Computed properties of FrCsTiCl6 (F-43m)

FrCsTiCl6 was modelled from Fr2TiCl6 (Fm-3m; itself a constructed crystal) by replacing 50% of the Fr by Cs in an ordered pattern.

Our DFT code relaxed the cell in r2SCAN, with our DFT code's soft PAW datasets, plane waves to 500 eV, Gaussian smearing of 0.02 eV. That geometry also served for the hybrid HSE06 (our DFT code). A copy was also relaxed with PBEsol (our DFT code).

Computing times, on virtual CPUs of a shared Intel Xeon server
Method | k-points | One run
r2SCAN (our DFT code) | 5×5×5 | 69 s on 1 CPU
PBEsol (our DFT code) | 5×5×5 | 53 s on 1 CPU
r2SCAN+D3(BJ) (our DFT code) | 5×5×5 | 4.1 min on 1 CPU
HSE06 (our DFT code) | 3×3×3 | 42 s on 2 CPUs
DD-r2SCANH (VASP) | 3×3×3 | not given
One run is the wall time to compute the 9-atom cell from scratch, at fixed geometry with those k-points, plus any analysis of its bands, orbitals and charges, which differs between methods. One run of DD-r2SCANH (VASP) leaves out the run for its permittivity.

Property | Method and value
Band gap (eV) | r2SCAN gives 2.58, HSE06 gives 3.63, PBEsol gives 2.27
Formation energy (eV/atom) | r2SCAN gives −2.147, PBEsol gives −1.919
Volume per atom (Å³) | r2SCAN gives 31.55, PBEsol gives 30.05
Mean static permittivity | r2SCAN gives 6.0, PBEsol gives 6.8
Bulk modulus (GPa) | PBEsol gives 12
Harmonic-mean electron mass (m_e) | r2SCAN gives 3.134, PBEsol gives 2.524

In r2SCAN the gap is nearly direct; the valence edge is mainly Cl p; the conduction edge is mainly Ti d. The hybrid DD-r2SCANH in the program VASP disagrees on the band gap, giving 5.37 eV. BEEF-vdW in the program VASP disagrees on the volume per atom, giving 34.12 Å³.

At 0 K, r2SCAN finds no imaginary vibration at the zone centre.

{"space_group": "F-43m (No. 216)", "abc_angstrom": [10.433, 10.433, 10.433], "angles": [90, 90, 90], "sites": [["Cl", "24f", 0, 0, 0.2259], ["Ti", "4a", 0, 0, 0], ["Cs", "4d", 0.25, 0.25, 0.75], ["Fr", "4c", 0.25, 0.25, 0.25]]}

Ti has 6 Cl at 2.36 Å.